Relaxed structures from a DFT study of the reaction BH3(g) + Cl* → BH2* + HCl(g) (exchange with a surface group; the two bonds swap partners) at a surface Ge atom next to Si on Cl-covered Si(001)-2×1

They can include metastable forms, forms that only their symmetry keeps from distorting, and reference structures, such as a clean host or a free molecule. Many lattices were held, and may come from another functional. Learned potentials proposed many of the starting structures, and made any amorphous part.

A slab (1 B, 16 Cl, 1 Ge, 35 H and 111 Si atoms), relaxed in r2SCAN+rVV10 with the first 64 atoms held:
164
Lattice="15.3748 0 0 0 15.3748 0 0 0 25" pbc="T T F"
H 1.922 0.789 6
H 5.766 0.789 6
H 9.609 0.789 6
H 13.453 0.789 6
H 1.922 3.055 6
H 5.766 3.055 6
H 9.609 3.055 6
H 13.453 3.055 6
H 1.922 4.633 6
H 5.766 4.633 6
H 9.609 4.633 6
H 13.453 4.633 6
H 1.922 6.899 6
H 5.766 6.899 6
H 9.609 6.899 6
H 13.453 6.899 6
H 1.922 8.476 6
H 5.766 8.476 6
H 9.609 8.476 6
H 13.453 8.476 6
H 1.922 10.742 6
H 5.766 10.742 6
H 9.609 10.742 6
H 13.453 10.742 6
H 1.922 12.32 6
H 5.766 12.32 6
H 9.609 12.32 6
H 13.453 12.32 6
H 1.922 14.586 6
H 5.766 14.586 6
H 9.609 14.586 6
H 13.453 14.586 6
Si 1.922 1.922 6.968
Si 5.766 1.922 6.968
Si 9.609 1.922 6.968
Si 13.453 1.922 6.968
Si 1.922 5.766 6.968
Si 5.766 5.766 6.968
Si 9.609 5.766 6.968
Si 13.453 5.766 6.968
Si 1.922 9.609 6.968
Si 5.766 9.609 6.968
Si 9.609 9.609 6.968
Si 13.453 9.609 6.968
Si 1.922 13.453 6.968
Si 5.766 13.453 6.968
Si 9.609 13.453 6.968
Si 13.453 13.453 6.968
Si 0 1.922 8.327
Si 3.844 1.922 8.327
Si 7.687 1.922 8.327
Si 11.531 1.922 8.327
Si 0 5.766 8.327
Si 3.844 5.766 8.327
Si 7.687 5.766 8.327
Si 11.531 5.766 8.327
Si 0 9.609 8.327
Si 3.844 9.609 8.327
Si 7.687 9.609 8.327
Si 11.531 9.609 8.327
Si 0 13.453 8.327
Si 3.844 13.453 8.327
Si 7.687 13.453 8.327
Si 11.531 13.453 8.327
Si 3.875 0 9.682
Si 7.655 0 9.681
Si 11.564 0 9.68
Si 15.346 0.001 9.681
Si 3.872 3.843 9.681
Si 7.655 3.844 9.681
Si 11.564 3.843 9.68
Si 15.345 3.844 9.683
Si 3.873 7.688 9.684
Si 7.656 7.688 9.683
Si 11.559 7.688 9.685
Si 15.343 7.688 9.683
Si 3.873 11.532 9.681
Si 7.658 11.53 9.683
Si 11.563 11.531 9.682
Si 15.344 11.531 9.682
Si 1.923 0.001 10.959
Si 9.61 0 10.953
Si 1.921 3.845 10.962
Si 9.611 3.84 10.954
Si 1.921 7.688 10.962
Si 9.606 7.688 10.964
Si 1.921 11.532 10.959
Si 9.612 11.531 10.961
Si 5.765 0 11.115
Si 13.455 0.002 11.113
Si 5.762 3.841 11.112
Si 13.454 3.843 11.115
Si 5.766 7.689 11.117
Si 13.451 7.689 11.117
Si 5.765 11.534 11.113
Si 13.454 11.533 11.115
Si 1.922 1.922 12.282
Si 9.609 1.92 12.274
Si 1.92 5.766 12.284
Si 9.606 5.759 12.276
Si 1.921 9.611 12.281
Si 9.609 9.611 12.287
Si 1.921 13.454 12.279
Si 9.608 13.456 12.275
Si 5.761 1.921 12.51
Si 13.452 1.922 12.511
Si 5.754 5.762 12.506
Si 13.452 5.765 12.511
Si 5.763 9.615 12.51
Si 13.455 9.612 12.513
Si 5.767 13.454 12.512
Si 13.457 13.456 12.509
Si 7.77 5.729 13.741
Si 11.438 13.461 13.748
Si 0.092 1.922 13.759
Si 3.749 1.923 13.765
Si 7.78 1.915 13.751
Si 11.436 1.925 13.757
Si 0.089 5.769 13.764
Si 3.747 5.764 13.767
Si 11.434 5.759 13.758
Si 0.094 9.613 13.765
Si 3.75 9.61 13.76
Si 11.442 9.621 13.768
Si 7.775 9.652 13.759
Si 0.094 13.455 13.762
Si 3.751 13.454 13.757
Si 7.783 13.458 13.76
Si 0.713 0.003 14.973
Si 8.4 0.002 14.969
Si 10.819 0.004 14.968
Si 0.705 3.844 14.972
Si 3.124 3.843 14.978
Si 8.391 3.827 14.971
Si 10.809 3.841 14.976
Si 0.715 7.691 14.974
Si 3.133 7.69 14.974
Ge 8.391 7.684 14.981
Si 10.855 7.687 14.976
Si 0.718 11.535 14.976
Si 3.136 11.533 14.97
Si 10.829 11.549 14.974
Si 8.407 11.552 14.988
Si 3.131 15.373 14.973
Cl 0.022 0.008 16.909
Cl 7.685 0.004 16.897
Cl 11.537 0.009 16.895
Cl 3.813 3.844 16.915
Cl 7.675 3.825 16.894
Cl 11.498 3.839 16.913
Cl 15.364 3.842 16.9
Cl 11.685 7.602 16.879
Cl 0.036 7.696 16.916
Cl 3.81 7.699 16.912
Cl 0.025 11.541 16.911
Cl 3.85 11.533 16.898
Cl 7.703 11.544 16.915
Cl 11.582 11.575 16.882
Cl 3.826 15.363 16.908
Cl 7.563 7.624 16.973
H 9.833 9.383 18.23
B 10.576 8.689 18.851
H 11.628 9.126 19.203
H 10.191 7.645 19.279

A slab (1 B, 16 Cl, 1 Ge, 35 H and 111 Si atoms), relaxed in r2SCAN+rVV10 with the first 64 atoms held:
164
Lattice="15.3748 0 0 0 15.3748 0 0 0 25" pbc="T T F"
H 1.922 0.789 6
H 5.766 0.789 6
H 9.609 0.789 6
H 13.453 0.789 6
H 1.922 3.055 6
H 5.766 3.055 6
H 9.609 3.055 6
H 13.453 3.055 6
H 1.922 4.633 6
H 5.766 4.633 6
H 9.609 4.633 6
H 13.453 4.633 6
H 1.922 6.899 6
H 5.766 6.899 6
H 9.609 6.899 6
H 13.453 6.899 6
H 1.922 8.476 6
H 5.766 8.476 6
H 9.609 8.476 6
H 13.453 8.476 6
H 1.922 10.742 6
H 5.766 10.742 6
H 9.609 10.742 6
H 13.453 10.742 6
H 1.922 12.32 6
H 5.766 12.32 6
H 9.609 12.32 6
H 13.453 12.32 6
H 1.922 14.586 6
H 5.766 14.586 6
H 9.609 14.586 6
H 13.453 14.586 6
Si 1.922 1.922 6.968
Si 5.766 1.922 6.968
Si 9.609 1.922 6.968
Si 13.453 1.922 6.968
Si 1.922 5.766 6.968
Si 5.766 5.766 6.968
Si 9.609 5.766 6.968
Si 13.453 5.766 6.968
Si 1.922 9.609 6.968
Si 5.766 9.609 6.968
Si 9.609 9.609 6.968
Si 13.453 9.609 6.968
Si 1.922 13.453 6.968
Si 5.766 13.453 6.968
Si 9.609 13.453 6.968
Si 13.453 13.453 6.968
Si 0 1.922 8.327
Si 3.844 1.922 8.327
Si 7.687 1.922 8.327
Si 11.531 1.922 8.327
Si 0 5.766 8.327
Si 3.844 5.766 8.327
Si 7.687 5.766 8.327
Si 11.531 5.766 8.327
Si 0 9.609 8.327
Si 3.844 9.609 8.327
Si 7.687 9.609 8.327
Si 11.531 9.609 8.327
Si 0 13.453 8.327
Si 3.844 13.453 8.327
Si 7.687 13.453 8.327
Si 11.531 13.453 8.327
Si 3.874 0 9.679
Si 7.657 0 9.679
Si 11.565 0.001 9.677
Si 15.345 0 9.679
Si 3.877 3.844 9.683
Si 7.656 3.844 9.683
Si 11.556 3.843 9.68
Si 15.341 3.842 9.678
Si 3.879 7.688 9.688
Si 7.655 7.689 9.687
Si 11.552 7.689 9.687
Si 15.345 7.688 9.682
Si 3.879 11.529 9.685
Si 7.656 11.53 9.684
Si 11.56 11.532 9.679
Si 15.349 11.53 9.683
Si 9.613 0.01 10.949
Si 1.919 3.837 10.952
Si 9.606 3.855 10.962
Si 1.923 7.684 10.961
Si 9.6 7.693 10.976
Si 1.929 11.521 10.964
Si 9.61 11.53 10.96
Si 1.922 15.37 10.956
Si 5.764 0.001 11.11
Si 13.455 0.003 11.11
Si 13.448 3.839 11.106
Si 5.767 3.852 11.121
Si 5.768 7.689 11.131
Si 13.45 7.684 11.109
Si 5.768 11.519 11.127
Si 13.453 11.534 11.105
Si 1.919 1.917 12.274
Si 9.611 1.927 12.273
Si 1.914 5.755 12.272
Si 9.589 5.769 12.294
Si 1.932 9.6 12.293
Si 9.595 9.621 12.298
Si 1.925 13.447 12.276
Si 9.622 13.463 12.262
Si 5.763 1.922 12.506
Si 13.449 1.922 12.507
Si 5.779 5.769 12.532
Si 13.437 5.756 12.497
Si 5.779 9.604 12.548
Si 13.449 9.613 12.493
Si 5.763 13.452 12.503
Si 13.46 13.456 12.5
Si 7.779 1.927 13.747
Si 0.074 5.75 13.74
Si 0.081 9.614 13.746
Si 11.444 9.596 13.747
Si 7.787 13.479 13.732
Si 11.449 13.466 13.747
Si 0.089 1.919 13.753
Si 3.747 1.916 13.754
Si 11.437 1.927 13.758
Si 3.742 5.752 13.751
Si 7.787 5.796 13.803
Si 11.431 5.765 13.753
Si 3.755 9.587 13.798
Si 7.794 9.582 13.816
Si 0.095 13.45 13.755
Si 3.751 13.45 13.76
Si 0.659 7.68 14.94
Si 10.86 11.531 14.942
Si 8.45 11.565 14.905
Si 8.402 0.013 14.958
Si 10.819 0.005 14.967
Si 0.705 3.841 14.966
Si 3.124 3.834 14.967
Si 8.392 3.844 14.962
Si 10.811 3.847 14.968
Si 3.063 7.647 14.967
Si 10.837 7.682 14.975
Si 0.707 11.528 14.97
Si 3.127 11.528 14.969
Si 0.707 15.373 14.965
Si 3.126 15.371 14.97
Ge 8.389 7.684 15.185
Cl 11.702 7.685 16.849
Cl 7.684 0.02 16.889
Cl 3.839 3.805 16.896
Cl 7.702 3.803 16.903
Cl 11.498 3.843 16.908
Cl 15.365 3.842 16.895
Cl 15.346 7.685 16.877
Cl 0.005 11.528 16.904
Cl 3.836 11.549 16.913
Cl 11.533 11.533 16.887
Cl 7.871 11.797 16.935
Cl 3.823 15.367 16.907
Cl 11.503 15.371 16.909
Cl 15.364 15.368 16.894
Cl 3.536 7.475 16.968
B 7.898 7.795 17.212
H 6.925 10.181 17.239
Cl 6.289 9.006 17.385
H 7.48 6.773 17.659
H 8.744 8.387 17.814

A slab (1 B, 16 Cl, 1 Ge, 35 H and 111 Si atoms), relaxed in r2SCAN+rVV10 with the first 64 atoms held:
164
Lattice="15.3748 0 0 0 15.3748 0 0 0 25" pbc="T T F"
H 1.922 0.789 6
H 5.766 0.789 6
H 9.609 0.789 6
H 13.453 0.789 6
H 1.922 3.055 6
H 5.766 3.055 6
H 9.609 3.055 6
H 13.453 3.055 6
H 1.922 4.633 6
H 5.766 4.633 6
H 9.609 4.633 6
H 13.453 4.633 6
H 1.922 6.899 6
H 5.766 6.899 6
H 9.609 6.899 6
H 13.453 6.899 6
H 1.922 8.476 6
H 5.766 8.476 6
H 9.609 8.476 6
H 13.453 8.476 6
H 1.922 10.742 6
H 5.766 10.742 6
H 9.609 10.742 6
H 13.453 10.742 6
H 1.922 12.32 6
H 5.766 12.32 6
H 9.609 12.32 6
H 13.453 12.32 6
H 1.922 14.586 6
H 5.766 14.586 6
H 9.609 14.586 6
H 13.453 14.586 6
Si 1.922 1.922 6.968
Si 5.766 1.922 6.968
Si 9.609 1.922 6.968
Si 13.453 1.922 6.968
Si 1.922 5.766 6.968
Si 5.766 5.766 6.968
Si 9.609 5.766 6.968
Si 13.453 5.766 6.968
Si 1.922 9.609 6.968
Si 5.766 9.609 6.968
Si 9.609 9.609 6.968
Si 13.453 9.609 6.968
Si 1.922 13.453 6.968
Si 5.766 13.453 6.968
Si 9.609 13.453 6.968
Si 13.453 13.453 6.968
Si 0 1.922 8.327
Si 3.844 1.922 8.327
Si 7.687 1.922 8.327
Si 11.531 1.922 8.327
Si 0 5.766 8.327
Si 3.844 5.766 8.327
Si 7.687 5.766 8.327
Si 11.531 5.766 8.327
Si 0 9.609 8.327
Si 3.844 9.609 8.327
Si 7.687 9.609 8.327
Si 11.531 9.609 8.327
Si 0 13.453 8.327
Si 3.844 13.453 8.327
Si 7.687 13.453 8.327
Si 11.531 13.453 8.327
Si 3.873 0 9.681
Si 7.656 0 9.681
Si 11.566 -0.001 9.679
Si 15.344 0.001 9.682
Si 3.875 3.844 9.683
Si 7.659 3.845 9.684
Si 11.562 3.845 9.684
Si 15.344 3.844 9.682
Si 3.875 7.686 9.684
Si 7.658 7.686 9.683
Si 11.559 7.686 9.686
Si 15.342 7.686 9.683
Si 3.873 11.531 9.681
Si 7.656 11.532 9.679
Si 11.565 11.532 9.679
Si 15.346 11.532 9.68
Si 1.922 0.001 10.96
Si 1.921 3.843 10.96
Si 9.611 3.845 10.964
Si 1.921 7.687 10.959
Si 9.606 7.682 10.969
Si 1.921 11.531 10.96
Si 9.611 11.536 10.951
Si 9.613 15.373 10.951
Si 5.763 0 11.112
Si 13.454 0.002 11.116
Si 5.768 3.843 11.117
Si 13.454 3.843 11.117
Si 5.769 7.685 11.119
Si 13.451 7.684 11.118
Si 5.765 11.534 11.111
Si 13.457 11.533 11.112
Si 1.924 1.922 12.281
Si 9.617 1.916 12.271
Si 1.92 5.765 12.28
Si 9.607 5.761 12.301
Si 1.919 9.609 12.279
Si 9.608 9.617 12.27
Si 1.922 13.453 12.28
Si 9.611 13.454 12.273
Si 5.765 1.919 12.509
Si 13.452 1.923 12.515
Si 5.767 5.764 12.519
Si 13.45 5.762 12.519
Si 5.762 9.612 12.506
Si 13.458 9.612 12.506
Si 5.764 13.454 12.509
Si 13.456 13.454 12.509
Si 7.788 1.908 13.74
Si 7.779 9.648 13.747
Si 11.439 9.621 13.741
Si 0.094 1.922 13.76
Si 3.752 1.924 13.763
Si 11.435 1.926 13.762
Si 7.776 5.72 13.785
Si 0.093 5.766 13.765
Si 3.749 5.763 13.758
Si 11.438 5.752 13.782
Si 0.093 9.607 13.765
Si 3.75 9.612 13.755
Si 0.094 13.453 13.76
Si 3.751 13.454 13.761
Si 7.782 13.459 13.751
Si 11.44 13.455 13.752
Si 0.713 0 14.973
Si 3.133 0.001 14.973
Si 10.821 -0.001 14.967
Si 0.711 3.843 14.973
Si 3.129 3.845 14.976
Si 8.386 3.8 14.994
Si 10.812 3.832 15.006
Si 0.726 7.687 14.976
Si 3.141 7.689 14.963
Ge 8.454 7.697 14.971
Si 10.931 7.702 14.997
Si 0.712 11.531 14.973
Si 3.132 11.531 14.972
Si 10.823 11.537 14.967
Si 8.405 11.551 14.971
Si 8.403 15.372 14.966
Cl 11.864 7.794 16.813
Cl 3.841 0.003 16.903
Cl 7.562 3.679 16.864
Cl 0.008 3.843 16.905
Cl 11.558 3.796 16.917
Cl 3.817 3.859 16.912
Cl 0.096 7.681 16.932
Cl 3.845 7.694 16.894
Cl 0.003 11.525 16.903
Cl 3.846 11.524 16.9
Cl 7.702 11.546 16.902
Cl 11.527 11.542 16.898
Cl 0.005 15.372 16.903
Cl 7.699 15.355 16.897
Cl 11.525 15.364 16.899
Cl 7.52 7.819 16.981
H 9.414 6.03 17.356
B 8.856 6.636 18.235
H 9.457 7.523 18.761
H 8.023 6.047 18.856

A slab (1 B, 16 Cl, 1 Ge, 35 H and 111 Si atoms), relaxed in r2SCAN+rVV10 with the first 64 atoms held:
164
Lattice="15.3748 0 0 0 15.3748 0 0 0 25" pbc="T T F"
H 1.922 0.789 6
H 5.766 0.789 6
H 9.609 0.789 6
H 13.453 0.789 6
H 1.922 3.055 6
H 5.766 3.055 6
H 9.609 3.055 6
H 13.453 3.055 6
H 1.922 4.633 6
H 5.766 4.633 6
H 9.609 4.633 6
H 13.453 4.633 6
H 1.922 6.899 6
H 5.766 6.899 6
H 9.609 6.899 6
H 13.453 6.899 6
H 1.922 8.476 6
H 5.766 8.476 6
H 9.609 8.476 6
H 13.453 8.476 6
H 1.922 10.742 6
H 5.766 10.742 6
H 9.609 10.742 6
H 13.453 10.742 6
H 1.922 12.32 6
H 5.766 12.32 6
H 9.609 12.32 6
H 13.453 12.32 6
H 1.922 14.586 6
H 5.766 14.586 6
H 9.609 14.586 6
H 13.453 14.586 6
Si 1.922 1.922 6.968
Si 5.766 1.922 6.968
Si 9.609 1.922 6.968
Si 13.453 1.922 6.968
Si 1.922 5.766 6.968
Si 5.766 5.766 6.968
Si 9.609 5.766 6.968
Si 13.453 5.766 6.968
Si 1.922 9.609 6.968
Si 5.766 9.609 6.968
Si 9.609 9.609 6.968
Si 13.453 9.609 6.968
Si 1.922 13.453 6.968
Si 5.766 13.453 6.968
Si 9.609 13.453 6.968
Si 13.453 13.453 6.968
Si 0 1.922 8.327
Si 3.844 1.922 8.327
Si 7.687 1.922 8.327
Si 11.531 1.922 8.327
Si 0 5.766 8.327
Si 3.844 5.766 8.327
Si 7.687 5.766 8.327
Si 11.531 5.766 8.327
Si 0 9.609 8.327
Si 3.844 9.609 8.327
Si 7.687 9.609 8.327
Si 11.531 9.609 8.327
Si 0 13.453 8.327
Si 3.844 13.453 8.327
Si 7.687 13.453 8.327
Si 11.531 13.453 8.327
Si 3.873 0 9.682
Si 7.655 0.001 9.682
Si 11.562 0 9.681
Si 15.344 0.001 9.682
Si 3.872 3.843 9.68
Si 7.657 3.844 9.683
Si 11.563 3.843 9.68
Si 15.345 3.843 9.683
Si 3.874 7.688 9.683
Si 7.656 7.687 9.683
Si 11.56 7.688 9.684
Si 15.343 7.687 9.683
Si 3.872 11.531 9.681
Si 7.657 11.531 9.683
Si 11.562 11.531 9.681
Si 15.344 11.531 9.682
Si 1.922 -0.001 10.96
Si 9.609 0 10.956
Si 1.922 3.843 10.961
Si 9.613 3.841 10.957
Si 1.921 7.687 10.96
Si 9.607 7.688 10.964
Si 1.921 11.531 10.96
Si 9.611 11.531 10.96
Si 5.763 -0.001 11.115
Si 13.452 0.001 11.114
Si 5.762 3.84 11.112
Si 13.452 3.842 11.114
Si 5.766 7.688 11.117
Si 13.451 7.688 11.116
Si 5.762 11.534 11.113
Si 13.453 11.533 11.114
Si 1.922 1.921 12.281
Si 9.61 1.92 12.278
Si 1.921 5.765 12.281
Si 9.608 5.761 12.279
Si 1.92 9.609 12.28
Si 9.607 9.611 12.285
Si 1.921 13.452 12.28
Si 9.607 13.455 12.277
Si 5.76 1.921 12.511
Si 13.45 1.922 12.511
Si 5.756 5.761 12.507
Si 13.452 5.764 12.51
Si 5.759 9.614 12.51
Si 13.454 9.612 12.51
Si 5.763 13.453 12.513
Si 13.453 13.455 12.509
Si 7.771 5.728 13.744
Si 0.09 1.921 13.756
Si 3.747 1.921 13.768
Si 7.777 1.915 13.751
Si 11.435 1.922 13.765
Si 0.09 5.766 13.758
Si 3.746 5.764 13.766
Si 11.438 5.761 13.763
Si 0.092 9.61 13.762
Si 3.747 9.61 13.761
Si 11.441 9.621 13.763
Si 7.771 9.65 13.756
Si 0.091 13.452 13.759
Si 3.748 13.453 13.763
Si 7.779 13.458 13.758
Si 11.436 13.459 13.755
Si 0.703 0 14.969
Si 8.391 0.001 14.967
Si 10.81 0 14.976
Si 0.701 3.843 14.969
Si 3.12 3.843 14.979
Si 8.389 3.826 14.972
Si 10.808 3.841 14.98
Si 0.711 7.687 14.971
Si 3.13 7.688 14.974
Ge 8.396 7.686 14.978
Si 10.858 7.692 14.976
Si 0.712 11.532 14.975
Si 3.131 11.531 14.973
Si 10.825 11.544 14.974
Si 8.405 11.551 14.984
Si 3.122 15.373 14.978
Cl 7.67 0 16.892
Cl 3.799 3.842 16.92
Cl 7.668 3.825 16.894
Cl 11.493 3.841 16.918
Cl 15.357 3.842 16.895
Cl 11.657 7.636 16.89
Cl 0.018 7.684 16.908
Cl 3.821 7.69 16.908
Cl 0.008 11.529 16.906
Cl 3.842 11.529 16.902
Cl 7.708 11.536 16.914
Cl 11.555 11.551 16.891
Cl 3.803 15.367 16.918
Cl 11.494 15.369 16.914
Cl 15.365 15.373 16.897
Cl 7.613 7.649 16.991
H 9.85 9.386 18.461
B 10.619 8.654 19.002
H 11.701 9.057 19.308
H 10.253 7.585 19.382

A slab (1 B, 15 Cl, 1 Ge, 34 H and 111 Si atoms), relaxed in r2SCAN+rVV10 with the first 64 atoms held:
162
Lattice="15.3748 0 0 0 15.3748 0 0 0 25" pbc="T T F"
H 1.922 0.789 6
H 5.766 0.789 6
H 9.609 0.789 6
H 13.453 0.789 6
H 1.922 3.055 6
H 5.766 3.055 6
H 9.609 3.055 6
H 13.453 3.055 6
H 1.922 4.633 6
H 5.766 4.633 6
H 9.609 4.633 6
H 13.453 4.633 6
H 1.922 6.899 6
H 5.766 6.899 6
H 9.609 6.899 6
H 13.453 6.899 6
H 1.922 8.476 6
H 5.766 8.476 6
H 9.609 8.476 6
H 13.453 8.476 6
H 1.922 10.742 6
H 5.766 10.742 6
H 9.609 10.742 6
H 13.453 10.742 6
H 1.922 12.32 6
H 5.766 12.32 6
H 9.609 12.32 6
H 13.453 12.32 6
H 1.922 14.586 6
H 5.766 14.586 6
H 9.609 14.586 6
H 13.453 14.586 6
Si 1.922 1.922 6.968
Si 5.766 1.922 6.968
Si 9.609 1.922 6.968
Si 13.453 1.922 6.968
Si 1.922 5.766 6.968
Si 5.766 5.766 6.968
Si 9.609 5.766 6.968
Si 13.453 5.766 6.968
Si 1.922 9.609 6.968
Si 5.766 9.609 6.968
Si 9.609 9.609 6.968
Si 13.453 9.609 6.968
Si 1.922 13.453 6.968
Si 5.766 13.453 6.968
Si 9.609 13.453 6.968
Si 13.453 13.453 6.968
Si 0 1.922 8.327
Si 3.844 1.922 8.327
Si 7.687 1.922 8.327
Si 11.531 1.922 8.327
Si 0 5.766 8.327
Si 3.844 5.766 8.327
Si 7.687 5.766 8.327
Si 11.531 5.766 8.327
Si 0 9.609 8.327
Si 3.844 9.609 8.327
Si 7.687 9.609 8.327
Si 11.531 9.609 8.327
Si 0 13.453 8.327
Si 3.844 13.453 8.327
Si 7.687 13.453 8.327
Si 11.531 13.453 8.327
Si 3.875 0 9.684
Si 7.655 0 9.684
Si 11.555 0 9.687
Si 15.342 0 9.682
Si 3.877 3.844 9.684
Si 7.657 3.844 9.683
Si 11.559 3.843 9.683
Si 15.344 3.843 9.681
Si 3.875 7.687 9.681
Si 7.657 7.687 9.681
Si 11.566 7.686 9.678
Si 15.346 7.687 9.681
Si 3.877 11.531 9.683
Si 7.658 11.532 9.681
Si 11.564 11.534 9.679
Si 15.346 11.532 9.681
Si 1.92 0 10.959
Si 1.922 3.844 10.959
Si 9.607 3.844 10.964
Si 1.923 7.687 10.959
Si 9.614 7.684 10.95
Si 1.924 11.531 10.959
Si 9.612 11.534 10.955
Si 9.602 15.373 10.971
Si 5.766 0 11.12
Si 13.45 0 11.116
Si 5.769 3.846 11.121
Si 13.452 3.841 11.112
Si 5.765 7.685 11.114
Si 13.454 7.687 11.112
Si 5.769 11.53 11.118
Si 13.454 11.535 11.11
Si 1.919 1.922 12.278
Si 9.6 1.925 12.29
Si 1.921 5.765 12.279
Si 9.604 5.769 12.278
Si 1.925 9.609 12.28
Si 9.62 9.607 12.259
Si 9.599 13.447 12.291
Si 1.919 13.453 12.278
Si 5.765 1.923 12.517
Si 13.45 1.922 12.511
Si 5.772 5.77 12.52
Si 13.45 5.763 12.504
Si 5.77 9.604 12.51
Si 13.454 9.613 12.501
Si 5.765 13.451 12.517
Si 13.45 13.453 12.511
Si 7.801 9.592 13.729
Si 11.442 9.61 13.745
Si 0.09 1.922 13.759
Si 3.747 1.922 13.759
Si 7.773 1.925 13.78
Si 11.435 1.923 13.762
Si 0.087 5.763 13.754
Si 3.751 5.766 13.761
Si 7.79 5.792 13.768
Si 11.437 5.767 13.751
Si 0.09 9.612 13.753
Si 3.755 9.608 13.762
Si 7.772 13.447 13.785
Si 0.091 13.453 13.759
Si 3.747 13.453 13.759
Si 11.435 13.452 13.762
Si 0.709 0 14.97
Si 3.128 0 14.97
Si 8.401 -0.001 14.983
Si 10.82 0 14.974
Si 0.71 3.844 14.97
Si 3.129 3.844 14.97
Si 10.817 3.849 14.968
Si 8.398 3.866 14.966
Si 0.699 7.688 14.961
Si 3.113 7.686 14.964
Si 10.849 7.691 14.966
Si 0.71 11.53 14.969
Si 3.129 11.53 14.97
Si 8.403 11.497 14.953
Si 10.821 11.525 14.965
Ge 8.405 7.704 15.105
Cl 3.834 0.002 16.903
Cl 11.527 0 16.906
Cl 0.006 3.844 16.903
Cl 3.835 3.842 16.904
Cl 11.517 3.852 16.904
Cl 7.707 3.968 16.911
Cl 0.015 7.69 16.9
Cl 3.749 7.68 16.923
Cl 11.66 7.697 16.863
Cl 7.704 11.305 16.894
Cl 0.003 11.528 16.901
Cl 3.835 11.534 16.904
Cl 11.517 11.52 16.902
Cl 0.007 15.372 16.904
Cl 7.71 15.364 16.923
B 7.744 7.911 17.029
H 6.579 7.916 17.253
H 8.562 8.016 17.885
